Relaxed structures from a DFT study of the reaction Al (adatom) + As (top layer) → Al (top layer) + As (adatom) (an adatom's exchange into the top layer) on clean Si(001)-2×1, with its top layer of As

They can include metastable forms and reference structures, such as a clean host or a free molecule. Learned potentials proposed many of the starting structures, and made any amorphous part.

A slab (AlAs16H32Si96, net moment 1 μB), relaxed in r2SCAN+rVV10 with the first 64 atoms held:
145
Lattice="15.3748 0 0 0 15.3748 0 0 0 25" pbc="T T F"
H 1.922 0.789 6
H 5.766 0.789 6
H 9.609 0.789 6
H 13.453 0.789 6
H 1.922 3.055 6
H 5.766 3.055 6
H 9.609 3.055 6
H 13.453 3.055 6
H 1.922 4.633 6
H 5.766 4.633 6
H 9.609 4.633 6
H 13.453 4.633 6
H 1.922 6.899 6
H 5.766 6.899 6
H 9.609 6.899 6
H 13.453 6.899 6
H 1.922 8.476 6
H 5.766 8.476 6
H 9.609 8.476 6
H 13.453 8.476 6
H 1.922 10.742 6
H 5.766 10.742 6
H 9.609 10.742 6
H 13.453 10.742 6
H 1.922 12.32 6
H 5.766 12.32 6
H 9.609 12.32 6
H 13.453 12.32 6
H 1.922 14.586 6
H 5.766 14.586 6
H 9.609 14.586 6
H 13.453 14.586 6
Si 1.922 1.922 6.968
Si 5.766 1.922 6.968
Si 9.609 1.922 6.968
Si 13.453 1.922 6.968
Si 1.922 5.766 6.968
Si 5.766 5.766 6.968
Si 9.609 5.766 6.968
Si 13.453 5.766 6.968
Si 1.922 9.609 6.968
Si 5.766 9.609 6.968
Si 9.609 9.609 6.968
Si 13.453 9.609 6.968
Si 1.922 13.453 6.968
Si 5.766 13.453 6.968
Si 9.609 13.453 6.968
Si 13.453 13.453 6.968
Si 0 1.922 8.327
Si 3.844 1.922 8.327
Si 7.687 1.922 8.327
Si 11.531 1.922 8.327
Si 0 5.766 8.327
Si 3.844 5.766 8.327
Si 7.687 5.766 8.327
Si 11.531 5.766 8.327
Si 0 9.609 8.327
Si 3.844 9.609 8.327
Si 7.687 9.609 8.327
Si 11.531 9.609 8.327
Si 0 13.453 8.327
Si 3.844 13.453 8.327
Si 7.687 13.453 8.327
Si 11.531 13.453 8.327
Si 3.872 -0.001 9.687
Si 7.66 -0.001 9.687
Si 11.565 0.002 9.68
Si 15.342 0.002 9.68
Si 3.886 3.844 9.686
Si 7.646 3.844 9.686
Si 11.576 3.844 9.684
Si 15.33 3.844 9.684
Si 3.871 7.689 9.687
Si 7.659 7.689 9.687
Si 11.564 7.685 9.68
Si 15.341 7.685 9.68
Si 3.882 11.531 9.685
Si 7.649 11.531 9.685
Si 11.58 11.531 9.682
Si 15.325 11.531 9.682
Si 1.92 3.844 10.936
Si 9.611 3.844 10.936
Si 1.916 11.531 10.935
Si 9.615 11.531 10.935
Si 1.917 7.711 10.963
Si 9.614 7.711 10.964
Si 1.917 15.352 10.963
Si 9.614 15.351 10.963
Si 5.766 0.026 11.126
Si 13.453 0.017 11.115
Si 5.765 7.661 11.126
Si 13.453 7.67 11.115
Si 5.766 11.531 11.148
Si 5.766 3.844 11.154
Si 13.453 3.844 11.154
Si 13.453 11.531 11.153
Si 1.918 1.918 12.233
Si 9.614 1.918 12.233
Si 1.917 5.769 12.233
Si 9.613 5.769 12.233
Si 1.88 9.642 12.273
Si 9.651 9.642 12.273
Si 1.88 13.42 12.273
Si 9.651 13.42 12.274
Si 5.765 9.576 12.535
Si 13.453 9.566 12.519
Si 5.765 13.486 12.535
Si 13.453 13.496 12.519
Si 5.766 1.924 12.574
Si 13.453 1.917 12.559
Si 5.765 5.763 12.574
Si 13.453 5.77 12.559
Si 0.165 1.912 13.746
Si 3.669 1.922 13.747
Si 7.862 1.922 13.747
Si 11.366 1.912 13.746
Si 0.165 5.776 13.746
Si 3.669 5.765 13.747
Si 7.862 5.766 13.747
Si 11.366 5.775 13.746
Si 3.685 9.588 13.74
Si 7.846 9.588 13.74
Si 3.685 13.474 13.74
Si 7.846 13.474 13.741
Si 0.098 9.655 13.771
Si 11.433 9.656 13.771
Si 0.098 13.407 13.771
Si 11.433 13.406 13.771
Al 5.766 11.531 15.055
As 3.187 0 15.18
As 8.343 0 15.18
As 0.636 3.844 15.169
As 3.192 3.844 15.176
As 8.339 3.844 15.176
As 10.895 3.844 15.169
As 0.626 7.705 15.167
As 3.187 7.688 15.18
As 8.343 7.688 15.18
As 10.904 7.705 15.166
As 0.204 11.531 15.237
As 3.334 11.531 15.213
As 8.197 11.531 15.215
As 11.334 11.531 15.238
As 0.626 15.358 15.167
As 10.904 15.357 15.167

A slab (AlAs16H32Si96, net moment 1 μB), relaxed in r2SCAN+rVV10 with the first 64 atoms held:
145
Lattice="15.3748 0 0 0 15.3748 0 0 0 25" pbc="T T F"
H 1.922 0.789 6
H 5.766 0.789 6
H 9.609 0.789 6
H 13.453 0.789 6
H 1.922 3.055 6
H 5.766 3.055 6
H 9.609 3.055 6
H 13.453 3.055 6
H 1.922 4.633 6
H 5.766 4.633 6
H 9.609 4.633 6
H 13.453 4.633 6
H 1.922 6.899 6
H 5.766 6.899 6
H 9.609 6.899 6
H 13.453 6.899 6
H 1.922 8.476 6
H 5.766 8.476 6
H 9.609 8.476 6
H 13.453 8.476 6
H 1.922 10.742 6
H 5.766 10.742 6
H 9.609 10.742 6
H 13.453 10.742 6
H 1.922 12.32 6
H 5.766 12.32 6
H 9.609 12.32 6
H 13.453 12.32 6
H 1.922 14.586 6
H 5.766 14.586 6
H 9.609 14.586 6
H 13.453 14.586 6
Si 1.922 1.922 6.968
Si 5.766 1.922 6.968
Si 9.609 1.922 6.968
Si 13.453 1.922 6.968
Si 1.922 5.766 6.968
Si 5.766 5.766 6.968
Si 9.609 5.766 6.968
Si 13.453 5.766 6.968
Si 1.922 9.609 6.968
Si 5.766 9.609 6.968
Si 9.609 9.609 6.968
Si 13.453 9.609 6.968
Si 1.922 13.453 6.968
Si 5.766 13.453 6.968
Si 9.609 13.453 6.968
Si 13.453 13.453 6.968
Si 0 1.922 8.327
Si 3.844 1.922 8.327
Si 7.687 1.922 8.327
Si 11.531 1.922 8.327
Si 0 5.766 8.327
Si 3.844 5.766 8.327
Si 7.687 5.766 8.327
Si 11.531 5.766 8.327
Si 0 9.609 8.327
Si 3.844 9.609 8.327
Si 7.687 9.609 8.327
Si 11.531 9.609 8.327
Si 0 13.453 8.327
Si 3.844 13.453 8.327
Si 7.687 13.453 8.327
Si 11.531 13.453 8.327
Si 3.886 -0.001 9.682
Si 7.643 0.001 9.685
Si 11.577 0.001 9.684
Si 3.886 3.843 9.683
Si 7.643 3.841 9.684
Si 11.575 3.841 9.684
Si 15.332 3.842 9.682
Si 3.887 7.688 9.683
Si 7.644 7.69 9.685
Si 11.575 7.69 9.684
Si 15.332 7.688 9.683
Si 3.885 11.533 9.683
Si 7.642 11.53 9.684
Si 11.575 11.53 9.685
Si 15.332 11.532 9.682
Si 15.333 15.373 9.683
Si 9.61 0.003 10.931
Si 1.921 3.843 10.932
Si 9.609 3.827 10.934
Si 1.922 7.688 10.932
Si 9.61 7.704 10.936
Si 1.921 11.533 10.931
Si 9.608 11.527 10.931
Si 1.923 15.373 10.931
Si 5.763 3.838 11.149
Si 13.454 3.837 11.148
Si 5.765 7.694 11.149
Si 13.455 7.694 11.149
Si 5.763 11.533 11.149
Si 13.454 11.533 11.149
Si 5.765 15.372 11.149
Si 13.455 15.372 11.15
Si 1.922 1.92 12.227
Si 9.609 1.914 12.247
Si 1.922 5.766 12.226
Si 9.608 5.765 12.2
Si 1.923 9.611 12.227
Si 9.609 9.617 12.249
Si 1.922 13.453 12.229
Si 9.609 13.452 12.219
Si 5.763 1.915 12.566
Si 13.455 1.915 12.565
Si 5.754 5.765 12.554
Si 13.465 5.765 12.553
Si 5.764 9.616 12.564
Si 13.456 9.617 12.565
Si 5.766 13.452 12.569
Si 13.452 13.453 12.57
Si 0.172 1.92 13.742
Si 3.671 1.919 13.743
Si 0.174 5.766 13.742
Si 3.67 5.765 13.742
Si 7.859 5.762 13.711
Si 11.358 5.763 13.708
Si 0.173 9.612 13.742
Si 3.672 9.611 13.742
Si 0.172 13.453 13.743
Si 3.672 13.453 13.743
Si 7.865 13.452 13.74
Si 11.353 13.453 13.74
Si 7.845 1.88 13.755
Si 11.373 1.878 13.755
Si 7.844 9.653 13.755
Si 11.375 9.657 13.755
As 8.346 3.878 15.137
As 10.869 3.88 15.136
As 8.343 7.65 15.133
As 10.865 7.648 15.127
As 0.643 0 15.171
As 3.2 -0.001 15.171
As 0.644 3.843 15.168
As 3.202 3.843 15.17
As 0.644 7.689 15.168
As 3.201 7.688 15.169
As 0.645 11.532 15.171
As 3.202 11.531 15.171
As 8.333 11.554 15.183
As 10.886 11.557 15.184
As 8.329 15.351 15.183
As 10.885 15.352 15.181
Al 9.653 5.8 17.015

A slab (AlAs16H32Si96, net moment 1 μB), relaxed in r2SCAN+rVV10 with the first 64 atoms held:
145
Lattice="15.3748 0 0 0 15.3748 0 0 0 25" pbc="T T F"
H 1.922 0.789 6
H 5.766 0.789 6
H 9.609 0.789 6
H 13.453 0.789 6
H 1.922 3.055 6
H 5.766 3.055 6
H 9.609 3.055 6
H 13.453 3.055 6
H 1.922 4.633 6
H 5.766 4.633 6
H 9.609 4.633 6
H 13.453 4.633 6
H 1.922 6.899 6
H 5.766 6.899 6
H 9.609 6.899 6
H 13.453 6.899 6
H 1.922 8.476 6
H 5.766 8.476 6
H 9.609 8.476 6
H 13.453 8.476 6
H 1.922 10.742 6
H 5.766 10.742 6
H 9.609 10.742 6
H 13.453 10.742 6
H 1.922 12.32 6
H 5.766 12.32 6
H 9.609 12.32 6
H 13.453 12.32 6
H 1.922 14.586 6
H 5.766 14.586 6
H 9.609 14.586 6
H 13.453 14.586 6
Si 1.922 1.922 6.968
Si 5.766 1.922 6.968
Si 9.609 1.922 6.968
Si 13.453 1.922 6.968
Si 1.922 5.766 6.968
Si 5.766 5.766 6.968
Si 9.609 5.766 6.968
Si 13.453 5.766 6.968
Si 1.922 9.609 6.968
Si 5.766 9.609 6.968
Si 9.609 9.609 6.968
Si 13.453 9.609 6.968
Si 1.922 13.453 6.968
Si 5.766 13.453 6.968
Si 9.609 13.453 6.968
Si 13.453 13.453 6.968
Si 0 1.922 8.327
Si 3.844 1.922 8.327
Si 7.687 1.922 8.327
Si 11.531 1.922 8.327
Si 0 5.766 8.327
Si 3.844 5.766 8.327
Si 7.687 5.766 8.327
Si 11.531 5.766 8.327
Si 0 9.609 8.327
Si 3.844 9.609 8.327
Si 7.687 9.609 8.327
Si 11.531 9.609 8.327
Si 0 13.453 8.327
Si 3.844 13.453 8.327
Si 7.687 13.453 8.327
Si 11.531 13.453 8.327
Si 3.893 -0.001 9.685
Si 7.65 -0.001 9.687
Si 11.577 -0.001 9.686
Si 15.339 0.001 9.681
Si 3.89 3.844 9.683
Si 7.647 3.845 9.687
Si 11.575 3.845 9.686
Si 15.335 3.843 9.683
Si 3.876 7.681 9.673
Si 7.648 7.687 9.683
Si 11.566 7.69 9.691
Si 15.331 7.687 9.682
Si 3.879 11.536 9.676
Si 7.648 11.531 9.683
Si 11.567 11.529 9.691
Si 15.332 11.532 9.683
Si 1.925 3.844 10.934
Si 9.611 3.849 10.943
Si 1.92 7.689 10.934
Si 1.921 11.53 10.934
Si 1.928 15.373 10.935
Si 9.613 15.37 10.944
Si 9.603 7.704 10.954
Si 9.603 11.517 10.953
Si 13.462 0.004 11.146
Si 13.458 3.843 11.149
Si 5.753 7.681 11.119
Si 13.454 7.688 11.147
Si 5.757 11.533 11.125
Si 13.455 11.534 11.148
Si 5.769 3.844 11.154
Si 5.773 15.372 11.157
Si 1.927 1.922 12.229
Si 9.614 1.923 12.235
Si 1.926 5.767 12.23
Si 9.615 5.778 12.244
Si 1.929 9.609 12.233
Si 9.622 13.444 12.245
Si 1.931 13.451 12.232
Si 9.586 9.611 12.283
Si 5.738 9.602 12.5
Si 5.768 1.921 12.57
Si 13.46 1.923 12.567
Si 5.762 5.774 12.561
Si 13.465 5.764 12.563
Si 13.464 9.61 12.558
Si 5.767 13.442 12.567
Si 13.471 13.46 12.56
Si 0.177 1.922 13.745
Si 3.676 1.921 13.746
Si 7.86 1.923 13.748
Si 11.368 1.925 13.746
Si 0.178 5.768 13.746
Si 3.677 5.768 13.745
Si 7.853 5.754 13.749
Si 11.379 5.764 13.748
Si 0.178 9.611 13.745
Si 3.69 9.609 13.738
Si 11.387 9.619 13.742
Si 3.681 13.449 13.749
Si 0.181 13.451 13.747
Si 11.389 13.463 13.747
Si 7.761 9.61 13.767
Si 7.862 13.469 13.753
As 0.65 -0.001 15.173
As 3.207 -0.001 15.173
As 8.341 0.005 15.183
As 10.9 0.005 15.174
As 0.648 3.844 15.173
As 3.206 3.845 15.172
As 8.338 3.844 15.18
As 10.895 3.846 15.174
As 0.651 7.69 15.173
As 3.217 7.694 15.17
As 8.428 7.675 15.182
As 10.967 7.685 15.185
As 0.65 11.53 15.174
As 3.223 11.521 15.173
As 8.44 11.537 15.163
As 10.994 11.555 15.191
Al 6.901 9.651 16.393

A slab (AlAs16H32Si96, net moment 1 μB), relaxed in r2SCAN+rVV10 with the first 64 atoms held:
145
Lattice="15.3748 0 0 0 15.3748 0 0 0 25" pbc="T T F"
H 1.922 0.789 6
H 5.766 0.789 6
H 9.609 0.789 6
H 13.453 0.789 6
H 1.922 3.055 6
H 5.766 3.055 6
H 9.609 3.055 6
H 13.453 3.055 6
H 1.922 4.633 6
H 5.766 4.633 6
H 9.609 4.633 6
H 13.453 4.633 6
H 1.922 6.899 6
H 5.766 6.899 6
H 9.609 6.899 6
H 13.453 6.899 6
H 1.922 8.476 6
H 5.766 8.476 6
H 9.609 8.476 6
H 13.453 8.476 6
H 1.922 10.742 6
H 5.766 10.742 6
H 9.609 10.742 6
H 13.453 10.742 6
H 1.922 12.32 6
H 5.766 12.32 6
H 9.609 12.32 6
H 13.453 12.32 6
H 1.922 14.586 6
H 5.766 14.586 6
H 9.609 14.586 6
H 13.453 14.586 6
Si 1.922 1.922 6.968
Si 5.766 1.922 6.968
Si 9.609 1.922 6.968
Si 13.453 1.922 6.968
Si 1.922 5.766 6.968
Si 5.766 5.766 6.968
Si 9.609 5.766 6.968
Si 13.453 5.766 6.968
Si 1.922 9.609 6.968
Si 5.766 9.609 6.968
Si 9.609 9.609 6.968
Si 13.453 9.609 6.968
Si 1.922 13.453 6.968
Si 5.766 13.453 6.968
Si 9.609 13.453 6.968
Si 13.453 13.453 6.968
Si 0 1.922 8.327
Si 3.844 1.922 8.327
Si 7.687 1.922 8.327
Si 11.531 1.922 8.327
Si 0 5.766 8.327
Si 3.844 5.766 8.327
Si 7.687 5.766 8.327
Si 11.531 5.766 8.327
Si 0 9.609 8.327
Si 3.844 9.609 8.327
Si 7.687 9.609 8.327
Si 11.531 9.609 8.327
Si 0 13.453 8.327
Si 3.844 13.453 8.327
Si 7.687 13.453 8.327
Si 11.531 13.453 8.327
Si 3.885 0 9.685
Si 7.644 0 9.685
Si 11.575 0 9.685
Si 15.333 0 9.685
Si 3.871 3.843 9.683
Si 7.653 3.84 9.676
Si 11.571 3.842 9.681
Si 15.338 3.846 9.689
Si 3.88 7.689 9.683
Si 7.646 7.688 9.68
Si 11.576 7.687 9.684
Si 15.331 7.687 9.688
Si 3.878 11.529 9.688
Si 7.652 11.534 9.679
Si 11.573 11.533 9.68
Si 15.343 11.529 9.688
Si 1.922 0.001 10.939
Si 9.609 0.002 10.936
Si 9.609 3.849 10.941
Si 1.921 7.693 10.946
Si 9.608 7.69 10.934
Si 9.612 11.528 10.937
Si 1.921 3.868 10.965
Si 1.924 11.504 10.966
Si 5.768 3.813 11.117
Si 13.448 3.839 11.139
Si 5.764 7.693 11.137
Si 5.772 11.542 11.131
Si 13.452 11.538 11.136
Si 13.455 0 11.153
Si 13.45 7.687 11.155
Si 5.765 15.372 11.153
Si 1.921 1.927 12.236
Si 9.609 1.925 12.235
Si 9.612 5.775 12.238
Si 9.615 9.604 12.241
Si 1.922 13.447 12.233
Si 9.611 13.453 12.23
Si 1.9 5.797 12.278
Si 1.918 9.581 12.291
Si 5.763 5.734 12.499
Si 5.774 9.632 12.538
Si 13.456 9.628 12.548
Si 5.764 1.917 12.57
Si 13.456 1.923 12.565
Si 13.451 5.75 12.554
Si 5.764 13.45 12.568
Si 13.457 13.45 12.565
Si 7.856 1.917 13.75
Si 11.365 1.926 13.744
Si 3.715 5.749 13.745
Si 7.821 5.725 13.731
Si 11.371 5.771 13.746
Si 7.845 9.635 13.735
Si 11.378 9.608 13.747
Si 0.173 13.443 13.75
Si 3.672 13.447 13.748
Si 7.858 13.454 13.743
Si 11.364 13.453 13.743
Si 0.17 1.932 13.75
Si 3.674 1.919 13.751
Si 0.124 5.81 13.789
Si 0.127 9.567 13.783
Si 3.728 9.614 13.76
As 8.289 7.677 15.14
As 0.644 0 15.172
As 10.891 0.001 15.17
As 3.203 3.846 15.181
As 8.327 3.842 15.186
As 10.894 3.845 15.172
As 0.631 3.854 15.178
As 0.344 7.691 15.244
As 3.49 7.69 15.205
As 10.96 7.695 15.18
As 0.641 11.518 15.177
As 3.201 11.528 15.182
As 8.333 11.536 15.176
As 10.891 11.531 15.172
As 3.199 15.372 15.176
As 8.334 15.372 15.175
Al 5.792 6.607 15.664

A slab (AlAs16H32Si96, net moment 1 μB), relaxed in r2SCAN+rVV10 with the first 64 atoms held:
145
Lattice="15.3748 0 0 0 15.3748 0 0 0 25" pbc="T T F"
H 1.922 0.789 6
H 5.766 0.789 6
H 9.609 0.789 6
H 13.453 0.789 6
H 1.922 3.055 6
H 5.766 3.055 6
H 9.609 3.055 6
H 13.453 3.055 6
H 1.922 4.633 6
H 5.766 4.633 6
H 9.609 4.633 6
H 13.453 4.633 6
H 1.922 6.899 6
H 5.766 6.899 6
H 9.609 6.899 6
H 13.453 6.899 6
H 1.922 8.476 6
H 5.766 8.476 6
H 9.609 8.476 6
H 13.453 8.476 6
H 1.922 10.742 6
H 5.766 10.742 6
H 9.609 10.742 6
H 13.453 10.742 6
H 1.922 12.32 6
H 5.766 12.32 6
H 9.609 12.32 6
H 13.453 12.32 6
H 1.922 14.586 6
H 5.766 14.586 6
H 9.609 14.586 6
H 13.453 14.586 6
Si 1.922 1.922 6.968
Si 5.766 1.922 6.968
Si 9.609 1.922 6.968
Si 13.453 1.922 6.968
Si 1.922 5.766 6.968
Si 5.766 5.766 6.968
Si 9.609 5.766 6.968
Si 13.453 5.766 6.968
Si 1.922 9.609 6.968
Si 5.766 9.609 6.968
Si 9.609 9.609 6.968
Si 13.453 9.609 6.968
Si 1.922 13.453 6.968
Si 5.766 13.453 6.968
Si 9.609 13.453 6.968
Si 13.453 13.453 6.968
Si 0 1.922 8.327
Si 3.844 1.922 8.327
Si 7.687 1.922 8.327
Si 11.531 1.922 8.327
Si 0 5.766 8.327
Si 3.844 5.766 8.327
Si 7.687 5.766 8.327
Si 11.531 5.766 8.327
Si 0 9.609 8.327
Si 3.844 9.609 8.327
Si 7.687 9.609 8.327
Si 11.531 9.609 8.327
Si 0 13.453 8.327
Si 3.844 13.453 8.327
Si 7.687 13.453 8.327
Si 11.531 13.453 8.327
Si 3.885 0 9.685
Si 7.644 0 9.685
Si 11.576 0 9.685
Si 15.333 0 9.685
Si 3.877 3.846 9.688
Si 7.651 3.841 9.679
Si 11.572 3.842 9.679
Si 15.342 3.846 9.689
Si 3.879 7.686 9.683
Si 7.646 7.687 9.68
Si 11.575 7.688 9.685
Si 15.331 7.687 9.688
Si 3.872 11.531 9.683
Si 7.654 11.535 9.676
Si 11.571 11.533 9.681
Si 15.338 11.528 9.689
Si 1.922 -0.001 10.939
Si 9.611 3.848 10.939
Si 1.921 7.682 10.947
Si 9.608 7.685 10.935
Si 9.61 11.525 10.942
Si 9.61 15.372 10.936
Si 1.923 3.871 10.965
Si 1.921 11.507 10.964
Si 5.771 3.833 11.131
Si 13.45 3.837 11.135
Si 5.764 7.682 11.137
Si 13.449 11.536 11.139
Si 5.768 11.562 11.116
Si 5.765 0.003 11.153
Si 13.455 0 11.153
Si 13.45 7.687 11.155
Si 1.921 1.927 12.233
Si 9.611 1.922 12.231
Si 9.615 5.771 12.243
Si 9.611 9.599 12.24
Si 1.921 13.447 12.237
Si 9.609 13.449 12.235
Si 1.918 5.794 12.291
Si 1.9 9.578 12.278
Si 5.774 5.744 12.538
Si 13.455 5.746 12.548
Si 5.764 9.641 12.499
Si 5.764 1.925 12.567
Si 13.456 1.925 12.565
Si 13.45 9.625 12.554
Si 5.765 13.457 12.569
Si 13.455 13.451 12.564
Si 0.172 1.932 13.749
Si 3.672 1.927 13.747
Si 7.858 1.92 13.742
Si 11.364 1.922 13.743
Si 7.844 5.74 13.738
Si 11.379 5.768 13.748
Si 3.715 9.627 13.745
Si 11.372 9.603 13.748
Si 7.82 9.65 13.733
Si 11.365 13.449 13.744
Si 7.856 13.457 13.749
Si 0.127 5.807 13.782
Si 3.728 5.759 13.759
Si 0.124 9.566 13.788
Si 0.169 13.443 13.75
Si 3.674 13.455 13.751
As 8.281 7.698 15.144
As 0.642 0 15.171
As 3.198 0.003 15.176
As 8.333 0.002 15.174
As 10.89 -0.001 15.17
As 3.202 3.846 15.181
As 8.332 3.838 15.177
As 10.891 3.844 15.172
As 0.642 3.856 15.176
As 0.346 7.684 15.242
As 3.483 7.686 15.202
As 10.964 7.68 15.182
As 0.632 11.522 15.177
As 3.205 11.528 15.182
As 8.326 11.534 15.185
As 10.894 11.531 15.172
Al 5.787 8.748 15.654

A slab (AlAs16H32Si96, net moment 1 μB), relaxed in r2SCAN+rVV10 with the first 64 atoms held:
145
Lattice="15.3748 0 0 0 15.3748 0 0 0 25" pbc="T T F"
H 1.922 0.789 6
H 5.766 0.789 6
H 9.609 0.789 6
H 13.453 0.789 6
H 1.922 3.055 6
H 5.766 3.055 6
H 9.609 3.055 6
H 13.453 3.055 6
H 1.922 4.633 6
H 5.766 4.633 6
H 9.609 4.633 6
H 13.453 4.633 6
H 1.922 6.899 6
H 5.766 6.899 6
H 9.609 6.899 6
H 13.453 6.899 6
H 1.922 8.476 6
H 5.766 8.476 6
H 9.609 8.476 6
H 13.453 8.476 6
H 1.922 10.742 6
H 5.766 10.742 6
H 9.609 10.742 6
H 13.453 10.742 6
H 1.922 12.32 6
H 5.766 12.32 6
H 9.609 12.32 6
H 13.453 12.32 6
H 1.922 14.586 6
H 5.766 14.586 6
H 9.609 14.586 6
H 13.453 14.586 6
Si 1.922 1.922 6.968
Si 5.766 1.922 6.968
Si 9.609 1.922 6.968
Si 13.453 1.922 6.968
Si 1.922 5.766 6.968
Si 5.766 5.766 6.968
Si 9.609 5.766 6.968
Si 13.453 5.766 6.968
Si 1.922 9.609 6.968
Si 5.766 9.609 6.968
Si 9.609 9.609 6.968
Si 13.453 9.609 6.968
Si 1.922 13.453 6.968
Si 5.766 13.453 6.968
Si 9.609 13.453 6.968
Si 13.453 13.453 6.968
Si 0 1.922 8.327
Si 3.844 1.922 8.327
Si 7.687 1.922 8.327
Si 11.531 1.922 8.327
Si 0 5.766 8.327
Si 3.844 5.766 8.327
Si 7.687 5.766 8.327
Si 11.531 5.766 8.327
Si 0 9.609 8.327
Si 3.844 9.609 8.327
Si 7.687 9.609 8.327
Si 11.531 9.609 8.327
Si 0 13.453 8.327
Si 3.844 13.453 8.327
Si 7.687 13.453 8.327
Si 11.531 13.453 8.327
Si 3.886 -0.001 9.682
Si 7.643 0.001 9.684
Si 11.577 0.001 9.684
Si 15.335 -0.001 9.683
Si 3.885 3.842 9.683
Si 7.643 3.841 9.684
Si 11.574 3.841 9.684
Si 15.331 3.842 9.683
Si 3.887 7.688 9.683
Si 7.645 7.69 9.684
Si 11.576 7.69 9.684
Si 15.333 7.688 9.683
Si 3.884 11.533 9.683
Si 7.642 11.53 9.684
Si 11.575 11.53 9.684
Si 15.332 11.532 9.681
Si 1.924 -0.001 10.931
Si 9.61 0.004 10.932
Si 1.92 3.843 10.933
Si 9.609 3.827 10.934
Si 1.923 7.688 10.933
Si 9.61 7.704 10.934
Si 1.92 11.533 10.931
Si 9.608 11.527 10.931
Si 5.764 3.838 11.148
Si 13.453 3.837 11.148
Si 5.765 7.694 11.148
Si 13.455 7.693 11.148
Si 5.763 11.534 11.149
Si 13.453 11.533 11.148
Si 5.765 15.373 11.148
Si 13.455 15.372 11.149
Si 1.921 1.921 12.228
Si 9.609 1.915 12.248
Si 1.922 5.765 12.228
Si 9.61 5.765 12.199
Si 1.923 9.611 12.228
Si 9.61 9.616 12.248
Si 1.922 13.453 12.229
Si 9.609 13.453 12.22
Si 5.764 1.915 12.564
Si 13.454 1.916 12.564
Si 5.754 5.765 12.553
Si 13.464 5.766 12.553
Si 5.765 9.615 12.564
Si 13.455 9.616 12.564
Si 5.767 13.453 12.568
Si 13.452 13.452 12.568
Si 0.17 1.92 13.743
Si 3.673 1.919 13.743
Si 0.171 5.766 13.743
Si 3.672 5.764 13.742
Si 7.861 5.764 13.707
Si 11.358 5.765 13.709
Si 0.171 9.612 13.743
Si 3.674 9.611 13.743
Si 0.17 13.453 13.743
Si 3.674 13.453 13.743
Si 7.864 13.453 13.74
Si 11.354 13.453 13.74
Si 7.844 1.879 13.756
Si 11.373 1.879 13.755
Si 7.845 9.654 13.754
Si 11.375 9.653 13.755
As 8.353 3.883 15.134
As 10.876 3.879 15.134
As 8.345 7.651 15.129
As 10.868 7.65 15.132
As 0.643 0 15.17
As 3.2 -0.001 15.171
As 0.642 3.844 15.17
As 3.2 3.842 15.169
As 0.644 7.688 15.168
As 3.203 7.688 15.169
As 0.643 11.532 15.172
As 3.201 11.531 15.171
As 8.333 11.555 15.183
As 10.888 11.556 15.183
As 8.332 15.35 15.183
As 10.887 15.351 15.182
Al 9.586 5.775 17.019
